Relaxed structures from a DFT study of the bcc Mo(110) / 9 atomic planes of O-terminated monoclinic MoO2(010) / hcp Ru(0001) junction

They can include metastable forms and reference structures, such as a clean host or a free molecule. Learned potentials proposed many of the starting structures, and made any amorphous part.

The stack (Mo151O72Ru135, net moment 0.4 μB), relaxed in r2SCAN under constraints:
358
Lattice="11.5232 0 0 -3.6786 14.4293 0 0 0 41" pbc="T T F"
Mo 9.94 0.314 6.5
Mo 6.774 0.941 6.5
Mo 3.608 1.568 6.5
Mo 0.442 2.196 6.5
Mo 8.799 2.823 6.5
Mo 5.633 3.45 6.5
Mo 2.467 4.078 6.5
Mo -0.699 4.705 6.5
Mo 7.659 5.333 6.5
Mo 4.493 5.96 6.5
Mo 1.327 6.587 6.5
Mo -1.839 7.215 6.5
Mo 6.518 7.842 6.5
Mo 3.352 8.469 6.5
Mo 0.186 9.097 6.5
Mo 8.543 9.724 6.5
Mo 5.377 10.351 6.5
Mo 2.211 10.979 6.5
Mo -0.955 11.606 6.5
Mo 7.402 12.234 6.5
Mo 4.236 12.861 6.5
Mo 1.07 13.488 6.5
Mo -2.096 14.116 6.5
Mo 0 0 8.702
Mo 8.357 0.627 8.702
Mo 5.191 1.255 8.702
Mo 2.025 1.882 8.702
Mo 10.382 2.509 8.702
Mo 7.216 3.137 8.702
Mo 4.05 3.764 8.702
Mo 0.884 4.392 8.702
Mo 9.242 5.019 8.702
Mo 6.076 5.646 8.702
Mo 2.91 6.274 8.702
Mo -0.256 6.901 8.702
Mo 8.101 7.528 8.702
Mo 4.935 8.156 8.702
Mo 1.769 8.783 8.702
Mo -1.397 9.41 8.702
Mo 6.96 10.038 8.702
Mo 3.794 10.665 8.702
Mo 0.628 11.293 8.702
Mo -2.538 11.92 8.702
Mo 5.819 12.547 8.702
Mo 2.653 13.175 8.702
Mo -0.513 13.802 8.702
Mo 9.93 0.334 10.91
Mo 6.761 0.952 10.926
Mo 3.602 1.549 10.921
Mo 0.42 2.204 10.904
Mo 8.791 2.833 10.93
Mo 5.627 3.447 10.928
Mo 2.46 4.06 10.913
Mo -0.694 4.704 10.905
Mo 7.676 5.336 10.925
Mo 4.495 5.946 10.899
Mo 1.334 6.572 10.907
Mo -1.818 7.214 10.888
Mo 6.537 7.838 10.9
Mo 3.358 8.452 10.894
Mo 0.2 9.095 10.902
Mo 8.563 9.739 10.889
Mo 5.39 10.359 10.893
Mo 2.206 10.961 10.887
Mo -0.957 11.607 10.887
Mo 7.402 12.255 10.885
Mo 4.223 12.87 10.911
Mo 1.066 13.479 10.911
Mo -2.101 14.129 10.904
Mo 5.003 8.135 13.049
Mo 11.454 0.038 13.109
Mo 2.008 1.862 13.14
Mo 10.344 2.565 13.143
Mo 4.06 3.725 13.116
Mo 0.892 4.375 13.121
Mo 9.262 5.09 13.132
Mo 6.111 5.638 13.134
Mo 2.912 6.24 13.117
Mo -0.193 6.883 13.098
Mo 8.123 7.617 13.12
Mo 1.78 8.759 13.124
Mo -1.345 9.399 13.064
Mo 6.959 10.101 13.076
Mo 3.835 10.613 13.093
Mo 0.635 11.273 13.118
Mo -2.537 11.941 13.098
Mo 5.773 12.607 13.099
Mo 2.653 13.133 13.075
Mo -0.566 13.753 13.099
Mo 8.297 0.668 13.166
Mo 5.181 1.223 13.183
Mo 7.19 3.155 13.185
Mo 3.458 1.387 15.21
Mo 4.669 6.017 15.169
Mo 3.488 8.364 15.218
Mo 8.559 9.858 15.245
Mo 5.395 10.308 15.196
Mo -1.038 11.532 15.224
Mo 2.441 4.044 15.321
Mo -0.685 4.762 15.301
Mo 7.774 5.483 15.319
Mo -1.717 7.351 15.266
Mo 6.583 7.98 15.286
Mo 0.248 9.1 15.291
Mo 2.335 10.909 15.273
Mo 7.315 12.363 15.27
Mo 4.221 12.82 15.277
Mo 1.182 13.319 15.289
Mo -2.317 14.16 15.302
Mo 9.888 0.51 15.354
Mo 6.792 0.811 15.371
Mo 0.349 2.243 15.397
Mo 8.58 3.071 15.358
Mo 1.44 6.51 15.399
Mo 5.505 3.48 15.485
O 3.767 2.896 16.495
O 7.003 2.445 16.615
O 5.734 11.843 16.627
O 4.601 14.359 16.579
O -0.04 12.315 16.792
O 2.547 0.325 16.865
O 4.986 5.018 16.903
O 8.712 6.955 16.913
O 2.775 7.347 16.885
O 7.382 9.44 16.854
O 1.53 9.877 16.875
O -1.002 4.862 17.264
Mo 1.001 4.405 17.538
Mo 6.839 4.294 17.616
Mo -2.252 8.908 17.649
Mo 2.212 2.153 17.707
Mo -0.896 6.83 17.731
Mo 4.704 6.955 17.692
Mo 3.436 9.152 17.657
Mo 7.567 11.493 17.711
Mo 6.312 13.692 17.681
Mo 0.586 13.993 17.728
Mo 1.713 11.787 17.77
Mo 10.284 2.919 17.909
O 8.498 3.675 18.524
O 6.566 6.186 18.499
O 5.178 8.627 18.531
O -2.237 10.861 18.549
O 10.13 1.07 18.582
O 4.184 1.373 18.591
O 2.618 3.836 18.602
O 0.857 6.209 18.622
O -0.509 8.533 18.608
O 3.454 11.014 18.569
O 7.998 13.226 18.589
O 2.249 13.426 18.667
O 5.572 3.756 19.119
O -0.723 13.368 19.12
O 4.977 13.362 19.094
O 1.261 1.306 19.172
O 3.7 6.151 19.205
O 8.085 8.504 19.164
O 2.317 8.605 19.193
O 0.6 10.937 19.21
O 6.31 10.898 19.163
O -0.07 3.793 19.346
O 9.502 6.074 19.317
O 6.883 1.288 19.424
Mo 5.192 2.052 20.037
Mo 7.641 6.794 20.01
Mo -1.141 11.676 20.041
Mo 10.972 1.977 20.149
Mo 9.637 4.234 20.127
Mo 3.892 4.309 20.121
Mo 1.927 6.887 20.09
Mo 6.372 9.048 20.107
Mo 4.576 11.645 20.052
Mo -2.396 13.873 20.133
Mo 0.684 9.105 20.195
Mo 3.395 13.992 20.22
O 11.057 0.081 20.944
O 5.224 0.199 20.911
O 3.441 2.584 20.888
O 2.058 5.043 20.944
O 7.756 4.968 20.885
O 5.922 7.314 20.934
O -1.103 9.785 20.924
O 4.605 9.848 20.927
O 9.288 2.493 21.023
O -2.884 12.151 20.952
O 2.918 12.222 21.007
O 0.267 7.379 21.114
O 7.516 9.733 21.527
O 2.372 0.201 21.622
O 0.62 2.496 21.636
O 4.969 4.971 21.563
O 8.847 7.332 21.615
O 3.103 7.379 21.629
O 5.78 12.141 21.58
O -0.012 12.232 21.584
O 8.19 0.159 21.676
O 6.33 2.541 21.676
O -0.818 4.98 21.688
O 1.754 9.827 21.682
Mo 1.052 4.246 22.422
Mo -2.246 9.087 22.39
Mo 6.756 4.266 22.464
Mo 7.518 11.56 22.456
Mo 0.441 13.966 22.484
Mo 2.374 2.058 22.616
Mo 8.067 2.061 22.633
Mo -0.973 6.901 22.589
Mo 4.837 6.869 22.551
Mo 3.509 9.051 22.584
Mo 1.709 11.799 22.561
Mo 6.25 13.798 22.577
O 2.974 3.899 23
O 5.445 8.695 23.048
O -2.134 10.993 23.012
O 10.06 1.278 23.12
O 4.281 1.507 23.061
O 8.646 3.937 23.081
O 2.331 13.69 23.082
O 6.662 6.186 23.211
O 0.95 6.14 23.291
O -0.468 8.825 23.345
O 3.553 11.059 23.255
O 8.098 13.328 23.274
Ru 5.498 5.341 24.69
Ru 3.515 1.002 24.816
Ru 7.075 12.331 24.805
Ru 1.11 2.16 24.946
Ru 5.684 2.623 24.916
Ru 7.845 4.18 24.934
Ru 0.827 4.83 24.898
Ru 7.6 6.954 24.934
Ru 5.183 8.08 24.938
Ru -1.804 8.487 24.857
Ru 7.361 9.606 24.9
Ru 0.415 10.171 24.863
Ru 0.157 12.746 24.948
Ru -2.276 13.905 24.948
Ru 10.474 0.617 24.995
Ru 8.059 1.531 24.979
Ru 10.264 3.229 25.043
Ru 3.272 3.751 24.959
Ru 10.002 5.85 24.991
Ru 3.073 6.416 24.989
Ru 2.731 9.03 24.955
Ru 4.933 10.75 24.995
Ru -2.037 11.182 24.994
Ru 2.536 11.66 24.99
Ru 4.706 13.386 24.993
Ru 2.29 14.325 24.994
Ru 0.674 7.41 25.059
Ru 0.527 0.702 27.032
Ru 2.645 2.303 27.035
Ru 7.179 2.829 27.031
Ru 4.815 3.907 26.999
Ru 6.957 5.524 27.03
Ru 9.103 7.107 27.039
Ru 6.717 8.183 27.026
Ru 8.851 9.774 27.014
Ru 6.469 10.87 27.02
Ru -0.505 11.366 27.039
Ru -0.77 14.047 27.045
Ru 7.452 0.148 27.119
Ru 5.054 1.24 27.064
Ru 9.624 1.787 27.116
Ru 0.244 3.38 27.091
Ru 9.373 4.436 27.13
Ru 2.413 4.972 27.055
Ru -0.024 6.049 27.12
Ru 4.551 6.559 27.059
Ru 2.168 7.646 27.093
Ru -0.242 8.722 27.092
Ru 4.303 9.268 27.069
Ru 1.872 10.314 27.071
Ru 4.086 11.932 27.106
Ru -2.913 12.478 27.05
Ru 1.623 12.994 27.077
Ru 6.179 13.537 27.087
Ru 10.519 0.515 29.226
Ru 3.534 1.043 29.188
Ru 8.093 1.583 29.218
Ru 1.138 2.115 29.218
Ru 5.685 2.653 29.216
Ru 10.25 3.187 29.243
Ru 3.296 3.719 29.218
Ru 7.836 4.256 29.212
Ru 0.889 4.785 29.208
Ru 5.443 5.312 29.181
Ru 9.988 5.857 29.242
Ru 3.041 6.388 29.224
Ru 7.591 6.931 29.223
Ru 0.631 7.464 29.232
Ru 5.193 7.996 29.21
Ru -1.783 8.528 29.194
Ru 2.781 9.06 29.221
Ru 7.338 9.592 29.2
Ru 0.366 10.133 29.22
Ru 4.94 10.665 29.227
Ru -2.035 11.2 29.221
Ru 2.527 11.733 29.209
Ru 7.086 12.268 29.194
Ru 0.114 12.789 29.216
Ru 4.676 13.345 29.247
Ru -2.284 13.873 29.217
Ru 2.262 14.41 29.231
Ru 7.472 0.165 31.359
Ru 0.507 0.699 31.359
Ru 5.066 1.234 31.359
Ru 9.624 1.768 31.359
Ru 2.659 2.302 31.359
Ru 7.218 2.837 31.359
Ru 0.253 3.371 31.359
Ru 4.811 3.906 31.359
Ru 9.37 4.44 31.359
Ru 2.405 4.974 31.359
Ru 6.963 5.509 31.359
Ru -0.002 6.043 31.359
Ru 4.557 6.578 31.359
Ru 9.115 7.112 31.359
Ru 2.15 7.647 31.359
Ru 6.709 8.181 31.359
Ru -0.256 8.715 31.359
Ru 4.302 9.25 31.359
Ru 8.861 9.784 31.359
Ru 1.896 10.319 31.359
Ru 6.454 10.853 31.359
Ru -0.51 11.388 31.359
Ru 4.048 11.922 31.359
Ru -2.917 12.456 31.359
Ru 1.642 12.991 31.359
Ru 6.2 13.525 31.359
Ru -0.765 14.06 31.359
Ru 10.507 0.512 33.506
Ru 3.542 1.046 33.506
Ru 8.1 1.58 33.506
Ru 1.136 2.115 33.506
Ru 5.694 2.649 33.506
Ru 10.252 3.184 33.506
Ru 3.288 3.718 33.506
Ru 7.846 4.252 33.506
Ru 0.881 4.787 33.506
Ru 5.44 5.321 33.506
Ru 9.998 5.856 33.506
Ru 3.033 6.39 33.506
Ru 7.592 6.925 33.506
Ru 0.627 7.459 33.506
Ru 5.185 7.993 33.506
Ru -1.78 8.528 33.506
Ru 2.779 9.062 33.506
Ru 7.337 9.597 33.506
Ru 0.372 10.131 33.506
Ru 4.931 10.665 33.506
Ru -2.034 11.2 33.506
Ru 2.524 11.734 33.506
Ru 7.083 12.269 33.506
Ru 0.118 12.803 33.506
Ru 4.676 13.338 33.506
Ru -2.288 13.872 33.506
Ru 2.27 14.406 33.506

The stack (Mo151O72Ru135, net moment 0.5 μB), relaxed in r2SCAN under constraints:
358
Lattice="11.5232 0 0 -3.6786 14.4293 0 0 0 41" pbc="T T F"
Mo 9.94 0.314 6.5
Mo 6.774 0.941 6.5
Mo 3.608 1.568 6.5
Mo 0.442 2.196 6.5
Mo 8.799 2.823 6.5
Mo 5.633 3.45 6.5
Mo 2.467 4.078 6.5
Mo -0.699 4.705 6.5
Mo 7.659 5.333 6.5
Mo 4.493 5.96 6.5
Mo 1.327 6.587 6.5
Mo -1.839 7.215 6.5
Mo 6.518 7.842 6.5
Mo 3.352 8.469 6.5
Mo 0.186 9.097 6.5
Mo 8.543 9.724 6.5
Mo 5.377 10.351 6.5
Mo 2.211 10.979 6.5
Mo -0.955 11.606 6.5
Mo 7.402 12.234 6.5
Mo 4.236 12.861 6.5
Mo 1.07 13.488 6.5
Mo -2.096 14.116 6.5
Mo 0 0 8.702
Mo 8.357 0.627 8.702
Mo 5.191 1.255 8.702
Mo 2.025 1.882 8.702
Mo 10.382 2.509 8.702
Mo 7.216 3.137 8.702
Mo 4.05 3.764 8.702
Mo 0.884 4.392 8.702
Mo 9.242 5.019 8.702
Mo 6.076 5.646 8.702
Mo 2.91 6.274 8.702
Mo -0.256 6.901 8.702
Mo 8.101 7.528 8.702
Mo 4.935 8.156 8.702
Mo 1.769 8.783 8.702
Mo -1.397 9.41 8.702
Mo 6.96 10.038 8.702
Mo 3.794 10.665 8.702
Mo 0.628 11.293 8.702
Mo -2.538 11.92 8.702
Mo 5.819 12.547 8.702
Mo 2.653 13.175 8.702
Mo -0.513 13.802 8.702
Mo 9.948 0.325 10.906
Mo 6.781 0.932 10.904
Mo 3.608 1.558 10.892
Mo 0.449 2.188 10.896
Mo 8.809 2.825 10.894
Mo 5.624 3.448 10.901
Mo 2.46 4.08 10.893
Mo -0.698 4.712 10.888
Mo 7.651 5.348 10.89
Mo 4.481 5.956 10.911
Mo 1.32 6.597 10.891
Mo -1.845 7.238 10.903
Mo 6.515 7.849 10.91
Mo 3.351 8.452 10.925
Mo 0.193 9.1 10.9
Mo 8.544 9.741 10.909
Mo 5.382 10.345 10.922
Mo 2.211 10.957 10.922
Mo -0.947 11.603 10.91
Mo 7.399 12.253 10.927
Mo 4.241 12.841 10.925
Mo 1.077 13.473 10.907
Mo -2.09 14.116 10.906
Mo 8.339 0.595 13.133
Mo 5.224 1.196 13.105
Mo 2.023 1.906 13.082
Mo 10.401 2.546 13.1
Mo 7.194 3.172 13.065
Mo 4.063 3.715 13.098
Mo 0.854 4.433 13.06
Mo 9.263 5.068 13.093
Mo 6.059 5.691 13.111
Mo 2.928 6.22 13.139
Mo -0.303 6.939 13.077
Mo 8.102 7.558 13.117
Mo 1.758 8.725 13.135
Mo -1.43 9.441 13.123
Mo 6.954 10.06 13.126
Mo 3.783 10.616 13.138
Mo 0.616 11.261 13.112
Mo -2.54 11.957 13.117
Mo 5.821 12.567 13.125
Mo 2.667 13.12 13.125
Mo -0.483 13.794 13.108
Mo 0.036 0.01 13.171
Mo 4.914 8.156 13.154
Mo 6.822 0.964 15.234
Mo 0.501 2.327 15.24
Mo 8.725 2.842 15.166
Mo 5.713 3.454 15.186
Mo 7.653 5.343 15.221
Mo -1.97 14.187 15.242
Mo 9.873 0.519 15.31
Mo 3.665 1.508 15.262
Mo 2.439 4.029 15.253
Mo -0.791 4.8 15.27
Mo 4.523 5.833 15.31
Mo 1.184 6.536 15.256
Mo 6.487 7.808 15.321
Mo 0.123 9.057 15.294
Mo 8.539 9.854 15.278
Mo 5.458 10.284 15.286
Mo 2.356 10.831 15.304
Mo -0.933 11.616 15.318
Mo 1.184 13.352 15.324
Mo 9.592 7.378 15.404
Mo 3.283 8.326 15.43
Mo 7.493 12.296 15.42
Mo 4.271 12.63 15.429
O 5.88 13.299 16.475
O 9.094 4.249 16.643
O 5.112 2.089 16.695
O 7.908 6.793 16.725
O 2.657 13.972 16.723
O 11.011 1.707 16.869
O 3.513 4.496 16.899
O 2.226 7.012 16.921
O 6.002 9.131 16.928
O -3.084 13.646 16.866
O 0.405 9.208 17.212
O -0.919 11.608 17.25
Mo 4.083 9.863 17.527
Mo 1.629 5.088 17.636
Mo -1.535 9.692 17.621
Mo 4.552 0.287 17.675
Mo 9.183 2.255 17.724
Mo 3.309 2.468 17.718
Mo 7.261 5.027 17.743
Mo 0.302 7.221 17.692
Mo 2.786 12.071 17.698
Mo -2.824 11.826 17.807
Mo 10.436 0.062 17.852
Mo 6.021 7.209 17.858
O 7.393 3.053 18.482
O -0.126 5.498 18.548
O 8.681 0.612 18.611
O 2.904 0.759 18.643
O 1.599 3.154 18.568
O 5.546 5.473 18.603
O -1.5 7.861 18.575
O 4.279 7.863 18.6
O 2.434 10.365 18.581
O 0.988 12.804 18.598
O 8.219 10.183 18.654
O 6.952 12.597 18.73
O 5.871 0.69 19.073
O 10.312 3.128 19.142
O 8.566 5.458 19.109
O 4.028 12.704 19.119
O 0.109 0.645 19.23
O 4.51 3.128 19.184
O 2.748 5.508 19.206
O 5.357 10.251 19.178
O 1.407 7.94 19.293
O 7.178 7.886 19.272
O -0.463 10.284 19.342
O -1.807 12.799 19.324
Mo 6.292 2.39 20.001
Mo 7.492 0.11 20.129
Mo 0.548 2.402 20.074
Mo 10.226 4.949 20.107
Mo 3.192 7.224 20.078
Mo 8.952 7.156 20.077
Mo 1.319 9.783 20.145
Mo 5.762 11.919 20.092
Mo 0.015 12.029 20.055
Mo 4.397 4.93 20.196
Mo 7.001 9.727 20.226
Mo 1.761 0.14 20.271
O 6.245 4.22 20.835
O 8.017 1.836 20.874
O 5.636 13.807 20.932
O 0.466 4.252 20.952
O 4.897 6.642 21.02
O -0.832 6.65 20.964
O 3.1 9.001 20.95
O 8.828 9.038 20.96
O 1.729 11.531 20.977
O -0.074 13.867 20.958
O 2.21 1.894 21.056
O 7.413 11.44 21.149
O 5.127 1.861 21.565
O 10.857 1.883 21.581
O 9.111 4.219 21.589
O 3.3 4.254 21.65
O 7.786 6.61 21.612
O 2.001 6.687 21.637
O 0.224 9.097 21.612
O 2.747 13.862 21.572
O 5.947 9.004 21.717
O -1.171 11.518 21.675
O 4.581 11.457 21.651
O -3.011 13.859 21.724
Mo 10.338 0.185 22.412
Mo -1.559 9.719 22.412
Mo 4.7 0.178 22.501
Mo 9.099 2.364 22.537
Mo 7.354 4.883 22.513
Mo 1.502 5 22.497
Mo 0.272 7.251 22.525
Mo 3.442 2.381 22.599
Mo 6.038 7.041 22.598
Mo 4.204 9.774 22.637
Mo 2.866 11.98 22.566
Mo -2.872 11.893 22.651
O 8.455 0.543 23.028
O 7.192 2.927 23.022
O -1.62 7.819 23.022
O 2.832 0.527 23.126
O 5.462 5.104 23.051
O 2.251 10.174 23.09
O 1.508 3.103 23.19
O 1.044 12.684 23.242
O -0.322 5.488 23.315
O 4.132 7.722 23.276
O 8.163 9.972 23.325
O 6.725 12.717 23.333
Ru 2.238 13.496 24.702
Ru 7.888 3.414 24.813
Ru -1.994 10.364 24.846
Ru 5.715 1.769 24.906
Ru 9.976 4.962 24.942
Ru 7.597 6.095 24.934
Ru 0.681 6.52 24.871
Ru 7.315 8.717 24.933
Ru 0.395 9.188 24.923
Ru 4.974 9.82 24.931
Ru 6.906 14.04 24.917
Ru 3.496 0.203 25.01
Ru 8.121 0.669 24.981
Ru 1.114 1.232 25.048
Ru 10.263 2.236 24.952
Ru 3.338 2.893 25.001
Ru 0.955 3.819 25.017
Ru 5.445 4.515 24.982
Ru 3.026 5.464 25.039
Ru 5.176 7.173 25.001
Ru -1.769 7.666 25.008
Ru 2.773 8.131 24.986
Ru 2.563 10.849 24.963
Ru 0.109 11.926 24.979
Ru 4.637 12.43 24.992
Ru -2.275 12.989 25.007
Ru 7.031 11.42 25.055
Ru 9.396 3.563 27.034
Ru 9.124 6.217 27.034
Ru -0.234 7.841 27.038
Ru -0.497 10.506 27.037
Ru 3.79 13.718 27.028
Ru 5.108 0.385 27.052
Ru 9.633 0.883 27.065
Ru 2.672 1.435 27.122
Ru 7.225 1.958 27.053
Ru 0.256 2.483 27.109
Ru 4.848 3.019 27.053
Ru 2.414 4.119 27.123
Ru 6.99 4.646 27.053
Ru -0.015 5.14 27.111
Ru 4.583 5.703 27.106
Ru 2.167 6.771 27.056
Ru 6.736 7.329 27.094
Ru 4.297 8.398 27.142
Ru 8.867 8.912 27.068
Ru 1.884 9.406 27.084
Ru 6.479 9.953 27.112
Ru 4.069 11.055 27.072
Ru -2.907 11.603 27.097
Ru 1.649 12.107 27.065
Ru 6.196 12.631 27.133
Ru -0.739 13.165 27.069
Ru -3.152 14.267 27.101
Ru 3.565 0.166 29.233
Ru 8.106 0.703 29.239
Ru 1.154 1.236 29.246
Ru 5.715 1.774 29.238
Ru 10.263 2.298 29.237
Ru 3.316 2.852 29.23
Ru 7.867 3.374 29.194
Ru 0.889 3.904 29.25
Ru 5.462 4.44 29.235
Ru 10.002 4.978 29.242
Ru 3.058 5.518 29.244
Ru 7.613 6.049 29.218
Ru 0.643 6.577 29.205
Ru 5.203 7.12 29.236
Ru -1.762 7.647 29.232
Ru 2.785 8.187 29.248
Ru 0.387 9.248 29.239
Ru 4.951 9.797 29.242
Ru -2.009 10.322 29.201
Ru 2.535 10.855 29.226
Ru 7.098 11.388 29.248
Ru 0.132 11.924 29.247
Ru 4.678 12.47 29.247
Ru -2.262 12.999 29.24
Ru 2.285 13.53 29.191
Ru 6.842 14.064 29.222
Ru 7.362 8.721 29.251
Ru 5.084 0.359 31.375
Ru 9.642 0.893 31.375
Ru 2.678 1.427 31.375
Ru 7.236 1.962 31.375
Ru 0.271 2.496 31.375
Ru 4.83 3.031 31.375
Ru 9.388 3.565 31.375
Ru 2.423 4.1 31.375
Ru 6.982 4.634 31.375
Ru 0.017 5.168 31.375
Ru 4.575 5.703 31.375
Ru 9.134 6.237 31.375
Ru 2.169 6.772 31.375
Ru 6.727 7.306 31.375
Ru -0.238 7.841 31.375
Ru 4.321 8.375 31.375
Ru 8.879 8.909 31.375
Ru 1.914 9.444 31.375
Ru 6.473 9.978 31.375
Ru -0.492 10.513 31.375
Ru 4.066 11.047 31.375
Ru -2.898 11.581 31.375
Ru 1.66 12.116 31.375
Ru 6.218 12.65 31.375
Ru -0.746 13.185 31.375
Ru 3.812 13.719 31.375
Ru -3.153 14.254 31.375
Ru 3.56 0.171 33.522
Ru 8.119 0.705 33.522
Ru 1.154 1.24 33.522
Ru 5.712 1.774 33.522
Ru 10.271 2.309 33.522
Ru 3.306 2.843 33.522
Ru 7.864 3.378 33.522
Ru 0.9 3.912 33.522
Ru 5.458 4.446 33.522
Ru 10.016 4.981 33.522
Ru 3.052 5.515 33.522
Ru 7.61 6.05 33.522
Ru 0.645 6.584 33.522
Ru 5.204 7.118 33.522
Ru -1.761 7.653 33.522
Ru 2.797 8.187 33.522
Ru 7.355 8.722 33.522
Ru 0.391 9.256 33.522
Ru 4.949 9.791 33.522
Ru -2.016 10.325 33.522
Ru 2.543 10.859 33.522
Ru 7.101 11.394 33.522
Ru 0.136 11.928 33.522
Ru 4.695 12.463 33.522
Ru -2.27 12.997 33.522
Ru 2.288 13.532 33.522
Ru 6.847 14.066 33.522

One of the parted halves (Mo115), relaxed in r2SCAN with the first 46 atoms held:
115
Lattice="11.5232 0 0 -3.6786 14.4293 0 0 0 41" pbc="T T F"
Mo 9.94 0.314 6.5
Mo 6.774 0.941 6.5
Mo 3.608 1.568 6.5
Mo 0.442 2.196 6.5
Mo 8.799 2.823 6.5
Mo 5.633 3.45 6.5
Mo 2.467 4.078 6.5
Mo -0.699 4.705 6.5
Mo 7.659 5.333 6.5
Mo 4.493 5.96 6.5
Mo 1.327 6.587 6.5
Mo -1.839 7.215 6.5
Mo 6.518 7.842 6.5
Mo 3.352 8.469 6.5
Mo 0.186 9.097 6.5
Mo 8.543 9.724 6.5
Mo 5.377 10.351 6.5
Mo 2.211 10.979 6.5
Mo -0.955 11.606 6.5
Mo 7.402 12.234 6.5
Mo 4.236 12.861 6.5
Mo 1.07 13.488 6.5
Mo -2.096 14.116 6.5
Mo 0 0 8.702
Mo 8.357 0.627 8.702
Mo 5.191 1.255 8.702
Mo 2.025 1.882 8.702
Mo 10.382 2.509 8.702
Mo 7.216 3.137 8.702
Mo 4.05 3.764 8.702
Mo 0.884 4.392 8.702
Mo 9.242 5.019 8.702
Mo 6.076 5.646 8.702
Mo 2.91 6.274 8.702
Mo -0.256 6.901 8.702
Mo 8.101 7.528 8.702
Mo 4.935 8.156 8.702
Mo 1.769 8.783 8.702
Mo -1.397 9.41 8.702
Mo 6.96 10.038 8.702
Mo 3.794 10.665 8.702
Mo 0.628 11.293 8.702
Mo -2.538 11.92 8.702
Mo 5.819 12.547 8.702
Mo 2.653 13.175 8.702
Mo -0.513 13.802 8.702
Mo 9.94 0.314 10.908
Mo 6.774 0.941 10.908
Mo 3.608 1.568 10.908
Mo 0.442 2.196 10.907
Mo 8.799 2.823 10.907
Mo 5.633 3.451 10.907
Mo 2.468 4.078 10.907
Mo -0.698 4.705 10.907
Mo 7.659 5.333 10.907
Mo 4.493 5.96 10.907
Mo 1.327 6.587 10.908
Mo -1.839 7.215 10.908
Mo 6.518 7.842 10.907
Mo 3.352 8.47 10.908
Mo 0.186 9.097 10.908
Mo 8.544 9.724 10.908
Mo 5.377 10.352 10.908
Mo 2.211 10.979 10.908
Mo -0.955 11.606 10.908
Mo 7.403 12.234 10.907
Mo 4.236 12.861 10.908
Mo 1.07 13.488 10.908
Mo -2.096 14.116 10.908
Mo 0 0.001 13.129
Mo 8.357 0.628 13.129
Mo 5.191 1.255 13.129
Mo 2.025 1.882 13.129
Mo 10.382 2.51 13.129
Mo 7.216 3.137 13.128
Mo 4.05 3.764 13.128
Mo 0.884 4.392 13.128
Mo 9.241 5.019 13.128
Mo 6.075 5.646 13.128
Mo 2.909 6.274 13.129
Mo -0.257 6.901 13.129
Mo 8.101 7.528 13.129
Mo 4.934 8.156 13.129
Mo 1.768 8.783 13.129
Mo -1.397 9.411 13.129
Mo 6.96 10.038 13.129
Mo 3.793 10.665 13.129
Mo 0.628 11.293 13.129
Mo -2.538 11.92 13.129
Mo 5.819 12.548 13.129
Mo 2.653 13.175 13.129
Mo -0.513 13.802 13.129
Mo 9.94 0.314 15.212
Mo 6.774 0.942 15.213
Mo 3.608 1.569 15.213
Mo 0.442 2.196 15.212
Mo 8.8 2.824 15.212
Mo 5.633 3.451 15.212
Mo 2.468 4.078 15.212
Mo -0.698 4.706 15.212
Mo 7.658 5.333 15.213
Mo 4.493 5.961 15.213
Mo 1.327 6.588 15.212
Mo -1.84 7.214 15.211
Mo 6.518 7.842 15.212
Mo 3.353 8.469 15.212
Mo 0.186 9.096 15.213
Mo 8.542 9.725 15.212
Mo 5.378 10.351 15.212
Mo 2.212 10.979 15.212
Mo -0.955 11.606 15.213
Mo 7.402 12.234 15.212
Mo 4.237 12.861 15.212
Mo 1.07 13.488 15.212
Mo -2.096 14.116 15.212
